Relaxed surfaces of Ce3Rh4 (R-3)

Miller indices refer to the conventional cell with roughly a = 13.0 Å, c = 5.7 Å. A slab's termination, or an adsorbate's site, needn't be the most stable one. Unless it was free, the lattice is the bulk crystal's, which may come from another functional.

A (11-20) slab (12 Ce and 16 Rh atoms), relaxed in RPBE with the first 12 atoms held:
28
Lattice="5.778 0 0 1.926 7.5892 0 0 0 28.2001" pbc="T T F"
Rh 0.963 3.795 11.849
Rh 3.852 3.795 11.849
Ce 5.273 1.42 12.762
Rh 2.31 0.858 12.958
Ce 5.273 5.773 13.449
Rh 2.31 6.224 13.838
Ce 2.432 3.398 14.362
Rh 5.394 3.287 14.947
Rh 4.236 0.508 15.323
Ce 1.421 0.396 15.908
Rh 3.468 5.16 16.433
Ce 6.284 5.611 16.821
Ce 7.018 7.4 7.913
Rh 2.194 5.292 8.081
Rh 4.435 6.825 8.677
Ce 5.298 4.527 9.253
Rh 5.317 2.014 9.864
Ce 2.357 2.047 10.058
Rh 6.001 7.208 10.903
Ce 2.564 6.102 10.983
Rh 1.572 3.043 17.332
Ce 4.422 2.259 17.425
Rh 1.906 7.003 18.655
Rh 4.805 7.396 18.738
Rh 5.674 4.526 19.538
Ce 3.386 5.024 19.515
Ce 1.496 1.607 19.738
Rh 4.569 1.85 19.835

A (11-20) slab (12 Ce and 16 Rh atoms), relaxed in RPBE with the first 14 atoms held:
28
Lattice="5.778 0 0 1.926 7.5892 0 0 0 28.2001" pbc="T T F"
Ce 7.018 7.4 6.663
Rh 2.194 5.292 6.831
Rh 4.435 6.825 7.427
Ce 5.298 4.527 8.003
Rh 5.317 2.014 8.614
Ce 2.357 2.047 8.808
Ce 2.564 6.102 9.733
Rh 6.001 7.208 9.653
Rh 0.963 3.795 10.599
Rh 3.852 3.795 10.599
Ce 5.273 1.42 11.512
Rh 2.31 0.858 11.708
Ce 5.273 5.773 12.199
Rh 2.31 6.224 12.588
Ce 2.416 3.347 13.151
Rh 5.325 3.329 13.734
Rh 4.231 0.464 13.946
Ce 1.441 0.334 14.768
Rh 3.487 5.257 15.272
Ce 6.275 5.535 15.584
Rh 1.598 2.986 16.093
Ce 4.428 2.154 16.157
Rh 1.903 6.909 17.428
Rh 4.801 7.264 17.513
Rh 5.671 4.396 18.304
Ce 3.39 4.898 18.315
Ce 1.496 1.505 18.505
Rh 4.544 1.735 18.564

A (11-20) slab (12 Ce and 16 Rh atoms), relaxed in RPBE with the first 14 atoms held:
28
Lattice="5.778 0 0 1.926 7.5892 0 0 0 28.2001" pbc="T T F"
Rh 4.569 1.85 7.116
Ce 1.496 1.607 7.212
Rh 5.674 4.526 7.412
Ce 3.386 5.024 7.435
Rh 4.805 7.396 8.212
Rh 1.906 7.003 8.295
Ce 4.422 2.259 9.525
Rh 1.572 3.043 9.618
Ce 6.284 5.611 10.129
Rh 3.468 5.16 10.517
Ce 1.421 0.396 11.042
Rh 4.236 0.508 11.627
Rh 5.394 3.287 12.003
Ce 2.432 3.398 12.588
Rh 2.379 6.302 13.043
Ce 5.257 5.728 13.575
Rh 2.311 0.999 14.102
Ce 5.28 1.354 14.144
Rh 3.794 3.632 15.21
Rh 6.674 3.625 15.162
Ce 2.483 5.954 15.942
Rh 5.916 7.075 16.039
Ce 2.287 1.908 16.999
Rh 5.253 1.816 17.122
Ce 5.231 4.38 17.699
Rh 4.349 6.687 18.267
Rh 2.116 5.141 18.86
Ce 6.939 7.249 19.041

A (11-20) slab with H added as an adsorbate (24 Ce, 1 H and 32 Rh atoms), relaxed in RPBE with the first 28 atoms held:
57
Lattice="-3.852 7.5892 0 -7.704 -7.5892 0 0 0 28.2001" pbc="T T F"
Rh -6.987 1.85 7.116
Rh -1.209 1.85 7.116
Ce -6.208 -5.982 7.212
Ce -4.282 1.607 7.212
Rh -7.808 -3.063 7.412
Ce -10.096 -2.565 7.435
Ce -4.318 -2.565 7.435
Rh -5.882 4.526 7.412
Rh -8.677 -0.193 8.212
Rh -2.899 -0.193 8.212
Rh -5.798 -0.586 8.295
Rh -3.872 7.003 8.295
Ce -7.134 2.259 9.525
Ce -1.356 2.259 9.525
Rh -6.132 -4.546 9.618
Rh -4.206 3.043 9.618
Ce -7.199 -1.979 10.129
Ce -5.273 5.611 10.129
Rh -10.014 -2.429 10.517
Rh -4.236 -2.429 10.517
Ce -10.136 0.396 11.042
Ce -4.358 0.396 11.042
Rh -7.32 0.508 11.627
Rh -1.542 0.508 11.627
Rh -8.088 -4.302 12.003
Rh -6.162 3.287 12.003
Ce -5.273 -4.191 12.588
Ce -3.347 3.398 12.588
Rh -3.441 6.318 12.986
Rh -5.36 -1.328 13.084
Ce -8.193 -1.876 13.577
Ce -2.466 -1.909 13.597
Ce -8.274 -6.21 14.116
Rh -3.527 0.925 14.08
Rh -9.264 0.985 14.081
Ce -6.315 1.307 14.161
Rh -6.761 -3.934 15.133
Rh -7.748 3.557 15.218
Rh -4.836 3.563 15.158
Rh -1.981 3.583 15.163
Ce -3.263 6.196 15.716
Ce -5.189 -1.608 15.97
Rh -7.997 -0.691 16.247
Rh -2.174 -0.603 16.184
Rh -8.099 -5.93 16.921
Rh -6.34 1.527 17.03
Ce -3.39 1.646 16.988
Ce -9.287 1.825 17.083
Ce -8.218 -3.213 17.499
Ce -6.204 4.312 17.514
Rh -3.45 4.466 17.62
Rh -9.909 -0.82 18.699
Rh -5.438 -2.215 18.793
Rh -2.945 -0.843 18.915
Ce -6.631 -0.261 18.993
Ce -0.648 -0.467 19.125
H -9.005 0.518 19.334

A (11-20) slab with H added as an adsorbate (24 Ce, 1 H and 32 Rh atoms), relaxed in RPBE with the first 28 atoms held:
57
Lattice="-3.852 7.5892 0 -7.704 -7.5892 0 0 0 28.2001" pbc="T T F"
Rh -6.987 1.85 7.116
Rh -1.209 1.85 7.116
Ce -6.208 -5.982 7.212
Ce -4.282 1.607 7.212
Rh -7.808 -3.063 7.412
Ce -10.096 -2.565 7.435
Ce -4.318 -2.565 7.435
Rh -5.882 4.526 7.412
Rh -8.677 -0.193 8.212
Rh -2.899 -0.193 8.212
Rh -5.798 -0.586 8.295
Rh -3.872 7.003 8.295
Ce -7.134 2.259 9.525
Ce -1.356 2.259 9.525
Rh -6.132 -4.546 9.618
Rh -4.206 3.043 9.618
Ce -7.199 -1.979 10.129
Ce -5.273 5.611 10.129
Rh -10.014 -2.429 10.517
Rh -4.236 -2.429 10.517
Ce -10.136 0.396 11.042
Ce -4.358 0.396 11.042
Rh -7.32 0.508 11.627
Rh -1.542 0.508 11.627
Rh -8.088 -4.302 12.003
Rh -6.162 3.287 12.003
Ce -5.273 -4.191 12.588
Ce -3.347 3.398 12.588
Rh -5.33 -1.272 12.98
Rh -3.424 6.315 12.974
Ce -8.205 -1.963 13.545
Ce -2.423 -1.957 13.544
Rh -9.327 0.902 14.141
Rh -3.532 0.921 14.109
Ce -8.28 -6.218 14.157
Ce -6.365 1.333 14.18
Rh -6.911 -4.026 15.331
Rh -7.878 3.387 15.311
Rh -2.102 3.447 15.3
Rh -4.983 3.583 15.268
Ce -5.16 -1.643 15.698
Ce -3.256 5.979 15.723
Rh -7.934 -1.096 15.991
Rh -2.125 -1.002 16.026
Rh -8.332 -6.264 16.999
Ce -9.405 1.516 17.02
Ce -3.639 1.554 16.979
Rh -6.49 1.131 17.068
Ce -8.526 -3.554 17.839
Ce -6.546 3.987 17.813
Rh -5.603 -3.105 17.85
Rh -3.968 4.417 17.879
Rh -9.418 -1.445 18.432
Rh -3.455 -0.967 18.58
Ce -6.457 -0.752 18.919
Ce -1.025 -0.612 18.91
H -4.14 -0.621 20.082

A (11-20) slab (24 Ce and 32 Rh atoms), relaxed in RPBE with the first 28 atoms held:
56
Lattice="-3.852 7.5892 0 -7.704 -7.5892 0 0 0 28.2001" pbc="T T F"
Rh -6.987 1.85 7.116
Rh -1.209 1.85 7.116
Ce -6.208 -5.982 7.212
Ce -4.282 1.607 7.212
Rh -7.808 -3.063 7.412
Ce -10.096 -2.565 7.435
Ce -4.318 -2.565 7.435
Rh -5.882 4.526 7.412
Rh -8.677 -0.193 8.212
Rh -2.899 -0.193 8.212
Rh -5.798 -0.586 8.295
Rh -3.872 7.003 8.295
Ce -7.134 2.259 9.525
Ce -1.356 2.259 9.525
Rh -6.132 -4.546 9.618
Rh -4.206 3.043 9.618
Ce -7.199 -1.979 10.129
Ce -5.273 5.611 10.129
Rh -10.014 -2.429 10.517
Rh -4.236 -2.429 10.517
Ce -10.136 0.396 11.042
Ce -4.358 0.396 11.042
Rh -7.32 0.508 11.627
Rh -1.542 0.508 11.627
Rh -8.088 -4.302 12.003
Rh -6.162 3.287 12.003
Ce -5.273 -4.191 12.588
Ce -3.347 3.398 12.588
Rh -3.445 6.317 12.992
Rh -5.361 -1.334 13.089
Ce -8.199 -1.881 13.585
Ce -2.463 -1.904 13.584
Ce -8.279 -6.218 14.132
Rh -3.525 0.933 14.077
Rh -9.254 0.981 14.065
Ce -6.309 1.299 14.157
Rh -6.759 -3.94 15.136
Rh -7.724 3.575 15.201
Rh -4.823 3.561 15.154
Rh -1.968 3.566 15.211
Ce -3.286 6.16 15.718
Ce -5.192 -1.596 15.978
Rh -2.195 -0.624 16.175
Rh -7.973 -0.691 16.271
Rh -8.018 -6.007 16.959
Rh -6.32 1.528 17.036
Ce -3.389 1.649 17
Ce -9.218 1.93 16.985
Ce -8.226 -3.253 17.52
Ce -6.194 4.294 17.537
Rh -3.493 4.391 17.705
Rh -10.036 -0.684 18.388
Rh -5.466 -2.251 18.804
Rh -3.007 -0.842 18.912
Ce -6.676 -0.311 18.978
Ce -0.722 -0.463 19.125

A (11-20) slab with O added as an adsorbate (24 Ce, 1 O and 32 Rh atoms), relaxed in RPBE with the first 28 atoms held:
57
Lattice="-3.852 7.5892 0 -7.704 -7.5892 0 0 0 28.2001" pbc="T T F"
Rh -6.987 1.85 7.116
Rh -1.209 1.85 7.116
Ce -6.208 -5.982 7.212
Ce -4.282 1.607 7.212
Rh -7.808 -3.063 7.412
Ce -10.096 -2.565 7.435
Ce -4.318 -2.565 7.435
Rh -5.882 4.526 7.412
Rh -8.677 -0.193 8.212
Rh -2.899 -0.193 8.212
Rh -5.798 -0.586 8.295
Rh -3.872 7.003 8.295
Ce -7.134 2.259 9.525
Ce -1.356 2.259 9.525
Rh -6.132 -4.546 9.618
Rh -4.206 3.043 9.618
Ce -7.199 -1.979 10.129
Ce -5.273 5.611 10.129
Rh -10.014 -2.429 10.517
Rh -4.236 -2.429 10.517
Ce -10.136 0.396 11.042
Ce -4.358 0.396 11.042
Rh -7.32 0.508 11.627
Rh -1.542 0.508 11.627
Rh -8.088 -4.302 12.003
Rh -6.162 3.287 12.003
Ce -5.273 -4.191 12.588
Ce -3.347 3.398 12.588
Rh -5.387 -1.28 12.986
Rh -3.417 6.287 13.038
Ce -2.448 -1.978 13.534
Ce -8.232 -1.9 13.531
Rh -9.296 0.921 14.07
Rh -3.518 0.924 14.073
Ce -8.272 -6.333 14.175
Ce -6.335 1.422 14.202
Rh -6.767 -4.059 15.035
Rh -2.004 3.43 15.179
Rh -7.749 3.516 15.383
Rh -4.885 3.571 15.413
Ce -5.255 -1.539 15.723
Ce -3.292 5.911 15.843
Rh -2.402 -1.26 16.01
Rh -8.019 -0.803 16.096
Ce -9.235 1.481 16.925
Rh -0.731 0.931 17.008
Ce -3.511 1.645 16.98
Rh -6.109 1.289 17.071
Ce -8.227 -3.696 17.503
Rh -5.68 -3.458 17.721
Ce -6.471 4.085 18.023
Rh -3.506 4.608 18.037
Rh -4.476 -0.768 18.409
Rh -9.044 -1.216 18.737
Ce -6.793 -0.829 19.111
Ce -0.795 -0.667 19.112
O -2.594 -1.74 19.385

A (11-20) slab with O added as an adsorbate (24 Ce, 1 O and 32 Rh atoms), relaxed in RPBE with the first 28 atoms held:
57
Lattice="-3.852 7.5892 0 -7.704 -7.5892 0 0 0 28.2001" pbc="T T F"
Rh -6.987 1.85 7.116
Rh -1.209 1.85 7.116
Ce -6.208 -5.982 7.212
Ce -4.282 1.607 7.212
Rh -7.808 -3.063 7.412
Ce -10.096 -2.565 7.435
Ce -4.318 -2.565 7.435
Rh -5.882 4.526 7.412
Rh -8.677 -0.193 8.212
Rh -2.899 -0.193 8.212
Rh -5.798 -0.586 8.295
Rh -3.872 7.003 8.295
Ce -7.134 2.259 9.525
Ce -1.356 2.259 9.525
Rh -6.132 -4.546 9.618
Rh -4.206 3.043 9.618
Ce -7.199 -1.979 10.129
Ce -5.273 5.611 10.129
Rh -10.014 -2.429 10.517
Rh -4.236 -2.429 10.517
Ce -10.136 0.396 11.042
Ce -4.358 0.396 11.042
Rh -7.32 0.508 11.627
Rh -1.542 0.508 11.627
Rh -8.088 -4.302 12.003
Rh -6.162 3.287 12.003
Ce -5.273 -4.191 12.588
Ce -3.347 3.398 12.588
Rh -5.358 -1.283 13.033
Rh -3.436 6.311 12.97
Ce -2.472 -1.891 13.509
Ce -8.2 -1.95 13.594
Ce -8.263 -6.119 14.078
Rh -9.25 0.943 14.052
Ce -6.329 1.341 14.185
Rh -3.578 0.884 14.276
Rh -5.04 3.538 15.168
Rh -7.905 3.424 15.304
Rh -2.166 3.439 15.48
Rh -6.942 -4.168 15.571
Ce -3.325 6.008 15.646
Ce -5.241 -1.725 15.822
Rh -8.136 -1.553 16.112
Rh -2.281 -1.379 16.109
Rh -0.774 1.008 16.588
Rh -6.776 0.974 17.04
Ce -9.587 1.505 17.006
Ce -3.841 1.45 17.136
Rh -4.104 4.369 17.713
Ce -6.759 3.856 17.887
Ce -9.125 -3.898 18.207
Rh -6.413 -2.989 18.222
Rh -10.077 -0.897 18.27
Rh -3.951 -1.622 18.49
O -2.148 1.585 18.83
Ce -7.17 -0.806 18.889
Ce -1.291 -0.478 18.92

A (11-20) slab (12 Ce and 16 Rh atoms), relaxed in RPBE with the first 14 atoms held:
28
Lattice="5.778 0 0 1.926 7.5892 0 0 0 28.2001" pbc="T T F"
Ce 2.432 6.17 10.936
Rh 0.963 3.795 11.849
Rh 3.852 3.795 11.849
Ce 5.273 1.42 12.762
Rh 2.31 0.858 12.958
Ce 5.273 5.773 13.449
Rh 2.31 6.224 13.838
Ce 2.432 3.398 14.362
Rh 5.394 3.287 14.947
Rh 4.236 0.508 15.323
Ce 1.421 0.396 15.908
Rh 3.468 5.16 16.433
Ce 6.284 5.611 16.821
Rh 1.542 2.937 17.312
Ce 6.893 7.426 7.87
Rh 2.109 5.33 8.069
Rh 4.347 6.872 8.628
Ce 5.224 4.552 9.271
Rh 5.276 2.03 9.867
Ce 2.317 2.08 10.045
Rh 5.9 7.234 10.861
Ce 4.408 2.229 17.427
Rh 1.879 6.947 18.664
Rh 4.778 7.362 18.762
Rh 5.663 4.486 19.533
Ce 3.375 4.972 19.519
Ce 1.469 1.558 19.756
Rh 4.559 1.808 19.843

A (11-20) slab (12 Ce and 16 Rh atoms), relaxed in RPBE with the first 20 atoms held:
28
Lattice="5.778 0 0 1.926 7.5892 0 0 0 28.2001" pbc="T T F"
Ce 6.893 7.426 6.62
Rh 2.109 5.33 6.819
Rh 4.347 6.872 7.378
Ce 5.224 4.552 8.021
Rh 5.276 2.03 8.617
Ce 2.317 2.08 8.795
Rh 5.9 7.234 9.611
Ce 2.432 6.17 9.686
Rh 0.963 3.795 10.599
Rh 3.852 3.795 10.599
Ce 5.273 1.42 11.512
Rh 2.31 0.858 11.708
Ce 5.273 5.773 12.199
Rh 2.31 6.224 12.588
Ce 2.432 3.398 13.112
Rh 5.394 3.287 13.697
Rh 4.236 0.508 14.073
Ce 1.421 0.396 14.658
Rh 3.468 5.16 15.183
Ce 6.284 5.611 15.571
Rh 1.573 3.039 16.075
Ce 4.423 2.257 16.175
Rh 1.903 6.994 17.406
Rh 4.805 7.406 17.509
Rh 5.67 4.536 18.299
Ce 3.384 5.018 18.269
Ce 1.492 1.6 18.49
Rh 4.587 1.852 18.593

A (11-20) slab (12 Ce and 16 Rh atoms), relaxed in RPBE with the first 20 atoms held:
28
Lattice="5.778 0 0 1.926 7.5892 0 0 0 28.2001" pbc="T T F"
Rh 4.559 1.808 7.107
Ce 1.469 1.558 7.194
Rh 5.663 4.486 7.417
Ce 3.375 4.972 7.431
Rh 4.778 7.362 8.188
Rh 1.879 6.947 8.287
Ce 4.408 2.229 9.523
Rh 1.542 2.937 9.638
Ce 6.284 5.611 10.129
Rh 3.468 5.16 10.517
Ce 1.421 0.396 11.042
Rh 4.236 0.508 11.627
Rh 5.394 3.287 12.003
Ce 2.432 3.398 12.588
Rh 2.31 6.224 13.112
Ce 5.273 5.773 13.501
Rh 2.31 0.858 13.992
Ce 5.273 1.42 14.188
Rh 0.963 3.795 15.101
Rh 3.852 3.795 15.101
Ce 2.565 6.101 15.968
Rh 6.001 7.211 16.05
Ce 2.355 2.047 16.892
Rh 5.315 2.021 17.083
Ce 5.298 4.53 17.699
Rh 4.435 6.831 18.278
Rh 2.191 5.302 18.868
Ce 7.015 7.409 19.035

A (11-20) slab with H added as an adsorbate (12 Ce, 1 H and 16 Rh atoms), relaxed in RPBE with the first 20 atoms held:
29
Lattice="5.778 0 0 1.926 7.5892 0 0 0 28.2001" pbc="T T F"
Ce 6.893 7.426 6.62
Rh 2.109 5.33 6.819
Rh 4.347 6.872 7.378
Ce 5.224 4.552 8.021
Rh 5.276 2.03 8.617
Ce 2.317 2.08 8.795
Rh 5.9 7.234 9.611
Ce 2.432 6.17 9.686
Rh 0.963 3.795 10.599
Rh 3.852 3.795 10.599
Ce 5.273 1.42 11.512
Rh 2.31 0.858 11.708
Ce 5.273 5.773 12.199
Rh 2.31 6.224 12.588
Ce 2.432 3.398 13.112
Rh 5.394 3.287 13.697
Rh 4.236 0.508 14.073
Ce 1.421 0.396 14.658
Rh 3.468 5.16 15.183
Ce 6.284 5.611 15.571
Ce 4.305 2.296 16.202
Rh 1.449 3.09 16.184
Rh 4.838 7.046 17.208
Rh 1.912 7.242 17.414
Ce 3.098 5.129 18.246
Rh 5.17 4 18.321
Ce 1.632 1.574 18.598
Rh 4.035 1.471 18.811
H 4.812 2.864 19.702

A (11-20) slab with H added as an adsorbate (12 Ce, 1 H and 16 Rh atoms), relaxed in RPBE with the first 20 atoms held:
29
Lattice="5.778 0 0 1.926 7.5892 0 0 0 28.2001" pbc="T T F"
Rh 4.559 1.808 7.107
Ce 1.469 1.558 7.194
Rh 5.663 4.486 7.417
Ce 3.375 4.972 7.431
Rh 4.778 7.362 8.188
Rh 1.879 6.947 8.287
Ce 4.408 2.229 9.523
Rh 1.542 2.937 9.638
Ce 6.284 5.611 10.129
Rh 3.468 5.16 10.517
Ce 1.421 0.396 11.042
Rh 4.236 0.508 11.627
Rh 5.394 3.287 12.003
Ce 2.432 3.398 12.588
Rh 2.31 6.224 13.112
Ce 5.273 5.773 13.501
Rh 2.31 0.858 13.992
Ce 5.273 1.42 14.188
Rh 0.963 3.795 15.101
Rh 3.852 3.795 15.101
Ce 2.587 6.108 15.965
Rh 5.939 7.158 16.014
Ce 2.368 2.025 16.949
Rh 5.325 1.968 17.025
Ce 5.344 4.56 17.659
Rh 4.471 7.129 18.387
Rh 2.202 5.214 18.654
Ce 7.093 7.438 19.001
H 3.817 7.482 19.884

A (11-20) slab (12 Ce and 16 Rh atoms), relaxed in RPBE with the first 20 atoms held:
28
Lattice="5.778 0 0 1.926 7.5892 0 0 0 28.2001" pbc="T T F"
Ce 6.893 7.426 6.62
Rh 2.109 5.33 6.819
Rh 4.347 6.872 7.378
Ce 5.224 4.552 8.021
Rh 5.276 2.03 8.617
Ce 2.317 2.08 8.795
Rh 5.9 7.234 9.611
Ce 2.432 6.17 9.686
Rh 0.963 3.795 10.599
Rh 3.852 3.795 10.599
Ce 5.273 1.42 11.512
Rh 2.31 0.858 11.708
Ce 5.273 5.773 12.199
Rh 2.31 6.224 12.588
Ce 2.432 3.398 13.112
Rh 5.394 3.287 13.697
Rh 4.236 0.508 14.073
Ce 1.421 0.396 14.658
Rh 3.468 5.16 15.183
Ce 6.284 5.611 15.571
Rh 1.494 3.061 16.118
Ce 4.33 2.277 16.182
Rh 4.876 7.051 17.207
Rh 1.953 7.22 17.467
Rh 5.28 4.079 18.219
Ce 3.163 5.092 18.249
Ce 1.646 1.594 18.607
Rh 3.993 1.556 18.79

A (11-20) slab with OH added as an adsorbate (12 Ce, 1 H, 1 O and 16 Rh atoms), relaxed in RPBE with the first 20 atoms held:
30
Lattice="5.778 0 0 1.926 7.5892 0 0 0 28.2001" pbc="T T F"
Ce 6.893 7.426 6.62
Rh 2.109 5.33 6.819
Rh 4.347 6.872 7.378
Ce 5.224 4.552 8.021
Rh 5.276 2.03 8.617
Ce 2.317 2.08 8.795
Rh 5.9 7.234 9.611
Ce 2.432 6.17 9.686
Rh 0.963 3.795 10.599
Rh 3.852 3.795 10.599
Ce 5.273 1.42 11.512
Rh 2.31 0.858 11.708
Ce 5.273 5.773 12.199
Rh 2.31 6.224 12.588
Ce 2.432 3.398 13.112
Rh 5.394 3.287 13.697
Rh 4.236 0.508 14.073
Ce 1.421 0.396 14.658
Rh 3.468 5.16 15.183
Ce 6.284 5.611 15.571
Rh 1.579 3.016 16.095
Ce 4.415 2.248 16.166
Rh 1.877 6.972 17.277
Rh 4.763 7.369 17.484
Rh 5.563 4.472 18.198
Ce 3.278 4.919 18.342
Ce 1.513 1.588 18.619
Rh 4.651 1.664 18.559
O 2.472 3.299 20.013
H 3.149 3.061 20.672

A (11-20) slab with OH added as an adsorbate (12 Ce, 1 H, 1 O and 16 Rh atoms), relaxed in RPBE with the first 20 atoms held:
30
Lattice="5.778 0 0 1.926 7.5892 0 0 0 28.2001" pbc="T T F"
Rh 4.559 1.808 7.107
Ce 1.469 1.558 7.194
Rh 5.663 4.486 7.417
Ce 3.375 4.972 7.431
Rh 4.778 7.362 8.188
Rh 1.879 6.947 8.287
Ce 4.408 2.229 9.523
Rh 1.542 2.937 9.638
Ce 6.284 5.611 10.129
Rh 3.468 5.16 10.517
Ce 1.421 0.396 11.042
Rh 4.236 0.508 11.627
Rh 5.394 3.287 12.003
Ce 2.432 3.398 12.588
Rh 2.31 6.224 13.112
Ce 5.273 5.773 13.501
Rh 2.31 0.858 13.992
Ce 5.273 1.42 14.188
Rh 0.963 3.795 15.101
Rh 3.852 3.795 15.101
Ce 2.565 6.374 15.823
Rh 5.492 7.113 16.359
Rh 5.36 1.795 16.879
Ce 2.437 1.842 17.129
Ce 5.327 4.531 17.431
Rh 2.328 4.588 17.634
Rh 3.386 6.774 18.948
Ce 7.038 7.492 19.044
O 2.976 0.966 19.492
H 2.73 1.535 20.242

A (11-20) slab with OH added as an adsorbate (12 Ce, 1 H, 1 O and 16 Rh atoms), relaxed in RPBE with the first 20 atoms held:
30
Lattice="5.778 0 0 1.926 7.5892 0 0 0 28.2001" pbc="T T F"
Rh 4.559 1.808 7.107
Ce 1.469 1.558 7.194
Rh 5.663 4.486 7.417
Ce 3.375 4.972 7.431
Rh 4.778 7.362 8.188
Rh 1.879 6.947 8.287
Ce 4.408 2.229 9.523
Rh 1.542 2.937 9.638
Ce 6.284 5.611 10.129
Rh 3.468 5.16 10.517
Ce 1.421 0.396 11.042
Rh 4.236 0.508 11.627
Rh 5.394 3.287 12.003
Ce 2.432 3.398 12.588
Rh 2.31 6.224 13.112
Ce 5.273 5.773 13.501
Rh 2.31 0.858 13.992
Ce 5.273 1.42 14.188
Rh 0.963 3.795 15.101
Rh 3.852 3.795 15.101
Ce 2.486 6.219 15.91
Rh 5.386 7.112 16.629
Rh 5.274 1.728 16.72
Ce 2.38 1.801 16.74
Rh 2.364 4.455 17.773
Ce 5.469 4.272 17.983
Rh 3.526 6.786 18.787
Ce 5.507 0.375 19.154
O 5.715 2.673 19.834
H 6.394 2.958 20.47

A (11-20) slab with OH added as an adsorbate (12 Ce, 1 H, 1 O and 16 Rh atoms), relaxed in RPBE with the first 20 atoms held:
30
Lattice="5.778 0 0 1.926 7.5892 0 0 0 28.2001" pbc="T T F"
Rh 4.559 1.808 7.107
Ce 1.469 1.558 7.194
Rh 5.663 4.486 7.417
Ce 3.375 4.972 7.431
Rh 4.778 7.362 8.188
Rh 1.879 6.947 8.287
Ce 4.408 2.229 9.523
Rh 1.542 2.937 9.638
Ce 6.284 5.611 10.129
Rh 3.468 5.16 10.517
Ce 1.421 0.396 11.042
Rh 4.236 0.508 11.627
Rh 5.394 3.287 12.003
Ce 2.432 3.398 12.588
Rh 2.31 6.224 13.112
Ce 5.273 5.773 13.501
Rh 2.31 0.858 13.992
Ce 5.273 1.42 14.188
Rh 0.963 3.795 15.101
Rh 3.852 3.795 15.101
Ce 2.342 6.144 15.989
Rh 5.127 6.299 16.273
Ce 2.612 1.834 16.685
Rh 5.689 1.762 17.072
Ce 5.204 4.123 17.824
Rh 6.532 7.231 18.48
Rh 3.484 7.347 18.513
O 3.302 2.975 18.998
H 2.675 3.673 19.275
Ce 3.168 0.594 19.932

A (11-20) slab (12 Ce and 16 Rh atoms), relaxed in RPBE with the first 20 atoms held:
28
Lattice="5.778 0 0 1.926 7.5892 0 0 0 28.2001" pbc="T T F"
Rh 4.559 1.808 7.107
Ce 1.469 1.558 7.194
Rh 5.663 4.486 7.417
Ce 3.375 4.972 7.431
Rh 4.778 7.362 8.188
Rh 1.879 6.947 8.287
Ce 4.408 2.229 9.523
Rh 1.542 2.937 9.638
Ce 6.284 5.611 10.129
Rh 3.468 5.16 10.517
Ce 1.421 0.396 11.042
Rh 4.236 0.508 11.627
Rh 5.394 3.287 12.003
Ce 2.432 3.398 12.588
Rh 2.31 6.224 13.112
Ce 5.273 5.773 13.501
Rh 2.31 0.858 13.992
Ce 5.273 1.42 14.188
Rh 0.963 3.795 15.101
Rh 3.852 3.795 15.101
Ce 2.541 6.297 15.817
Rh 5.542 7.121 16.482
Rh 5.277 1.839 16.919
Ce 2.331 1.934 16.894
Ce 5.355 4.586 17.49
Rh 2.364 4.682 17.784
Rh 3.687 6.984 18.789
Ce 7.299 7.559 19.021

A (4-3-11) slab (18 Ce and 24 Rh atoms), relaxed in RPBE with the first 14 atoms held:
42
Lattice="8.5108 0 0 -0.9749 12.2223 0 0 0 23.4524" pbc="T T F"
Rh 7.203 2.172 10.561
Rh 4.672 11.385 11
Rh 0.176 9.591 11.172
Ce 3.135 4.997 11.279
Rh 1.921 1.683 11.565
Ce 7.017 7.027 11.76
Ce 3.57 8.82 11.82
Rh 5.896 4.344 11.946
Ce 4.774 1.661 12.132
Ce 7.247 12.09 12.072
Rh 1.36 7.005 12.327
Ce 0.146 3.691 12.613
Rh 2.13 11.32 12.72
Rh 6.145 9.525 12.892
Rh 0.462 9.425 8.308
Ce 5.759 0.698 8.552
Rh 3.289 10.11 8.831
Rh 2.993 4.878 8.853
Ce 1.594 7.503 8.91
Ce 1.015 2.627 9.048
Rh 7.229 7.148 9.017
Ce 5.92 4.663 9.054
Rh 7.265 12.003 9.23
Ce 6.138 9.517 9.267
Rh 4.048 2.246 9.351
Rh 4.444 7.328 9.709
Ce 1.715 11.621 9.882
Rh 0.136 4.93 10.1
Rh 4.607 6.076 13.673
Rh 3.099 3.363 13.771
Ce 0.556 9.342 13.883
Rh 7.676 6.356 14.416
Rh 3.168 8.345 14.526
Ce 4.244 11.029 14.615
Ce 1.798 0.964 14.765
Rh 7.214 2.203 14.811
Rh 7.354 11.855 14.809
Rh 4.662 1.074 14.908
Ce 5.776 3.99 15.017
Ce 2.09 5.856 15.056
Ce 5.934 7.887 15.207
Rh 0.705 4.078 15.391

A (4-3-11) slab with H added as an adsorbate (18 Ce, 1 H and 24 Rh atoms), relaxed in RPBE with the first 25 atoms held:
43
Lattice="8.5108 0 0 -0.9749 12.2223 0 0 0 23.4524" pbc="T T F"
Rh 0.705 4.078 6.811
Ce 5.934 7.887 6.996
Ce 2.09 5.856 7.147
Ce 5.776 3.99 7.186
Rh 4.662 1.074 7.294
Ce 1.798 0.964 7.438
Rh 7.214 2.203 7.391
Rh 7.354 11.855 7.394
Ce 4.244 11.029 7.587
Rh 3.168 8.345 7.676
Rh 7.676 6.356 7.787
Ce 0.556 9.342 8.319
Rh 3.099 3.363 8.432
Rh 4.607 6.076 8.53
Rh 6.145 9.525 9.311
Rh 2.13 11.32 9.482
Ce 0.146 3.691 9.589
Rh 1.36 7.005 9.875
Ce 4.774 1.661 10.07
Ce 7.247 12.09 10.13
Rh 5.896 4.344 10.256
Ce 7.017 7.027 10.443
Ce 3.57 8.82 10.383
Rh 1.921 1.683 10.637
Ce 3.135 4.997 10.923
Rh 0.035 9.454 10.984
Rh 4.679 11.585 11.109
Rh 7.084 2.352 11.898
Rh 0.433 5.029 11.89
Ce 1.529 11.393 12.366
Rh 1.525 7.69 12.629
Rh 4.722 7.672 12.674
Rh 3.938 2.287 12.866
Ce 6.293 9.638 12.916
Ce 0.921 2.564 13.08
Rh 6.904 12.09 13.053
Ce 6.103 4.807 13.215
Rh 3.199 10.024 13.179
Rh 7.359 6.76 13.317
Ce 5.443 0.752 13.784
H 0.652 0.032 14.152
Ce 2.29 6.406 14.311
Rh 3.218 4.366 14.421
